Relaxed point defects in CaNaPd6 (P4/mmm)

Each is one defect in a periodic cell, named by the atoms that it adds and removes. Nearby atoms may have rearranged, and its site needn't be the most stable one. Unless it was free, the lattice is the bulk crystal's, which may come from another functional.

One interstitial C atom (CCa8Na8Pd48), relaxed in r2SCAN with the lattice free:
65
Lattice="-8.1007 0 -8.0383 0 -8.1007 8.0383 -16.2014 16.2014 -16.0765" pbc="T T T"
Pd -22.257 12.163 -18.131
Pd -20.234 14.197 -18.145
Pd -22.257 10.144 -16.106
Pd -18.211 10.144 -16.069
Ca -20.206 12.194 -16.098
Pd -20.232 6.097 -14.003
Pd -16.181 6.09 -14.003
Pd -18.21 8.119 -14.003
Pd -14.156 8.122 -14.002
Pd -16.178 10.144 -14.002
Pd -14.156 12.165 -14.002
Na -20.233 4.067 -12.052
Pd -18.206 6.093 -12.058
Pd -14.156 6.094 -12.05
Na -16.18 8.12 -12.052
Pd -14.156 10.144 -12.056
Na -16.187 4.074 -12.042
Pd -18.203 4.066 -10.106
Pd -14.156 4.079 -10.089
Pd -16.179 6.09 -10.106
Pd -12.133 6.09 -10.106
Pd -18.209 8.121 -10.106
Pd -14.156 8.124 -10.093
Pd -16.176 10.144 -10.093
Pd -12.136 10.144 -10.093
Ca -16.206 8.093 -8.06
Ca -12.106 8.093 -8.06
Ca -16.182 0.018 -8.029
Ca -12.131 0.018 -8.029
Pd -14.156 2.043 -8.026
Pd -10.101 2.043 -8.031
Ca -16.182 4.068 -8.029
Ca -12.131 4.068 -8.029
Pd -14.156 6.098 -8.031
Pd -10.106 6.093 -8.033
Pd -12.131 -2.011 -5.965
Pd -8.08 -2.004 -5.965
Pd -10.102 0.018 -5.965
Pd -6.055 -0.023 -5.976
Pd -12.135 2.043 -5.963
Pd -8.122 2.043 -5.976
C -6.055 2.043 -5.969
Pd -10.102 4.068 -5.965
Pd -6.055 4.109 -5.976
Na -12.125 -4.027 -4.004
Na -8.079 -4.034 -4.014
Pd -10.106 -2.007 -4.02
Pd -6.055 -2.008 -4.012
Na -12.132 0.019 -4.014
Na -8.086 0.012 -4.004
Pd -10.106 2.043 -4.012
Pd -6.055 2.043 -3.943
Pd -10.109 -4.035 -2.068
Pd -8.078 -2.004 -2.068
Pd -10.103 0.02 -2.068
Pd -6.055 0.007 -2.051
Pd -8.091 2.043 -2.051
Pd -4.02 2.043 -2.051
Ca -8.106 -4.007 -0.022
Pd -6.055 -2.012 0.008
Pd -2.005 -2.007 0.005
Pd -3.989 -6.058 2.062
Pd -2.009 -4.033 2.073
Na -4.024 -8.089 4.035
Pd -2.005 -6.058 4.026
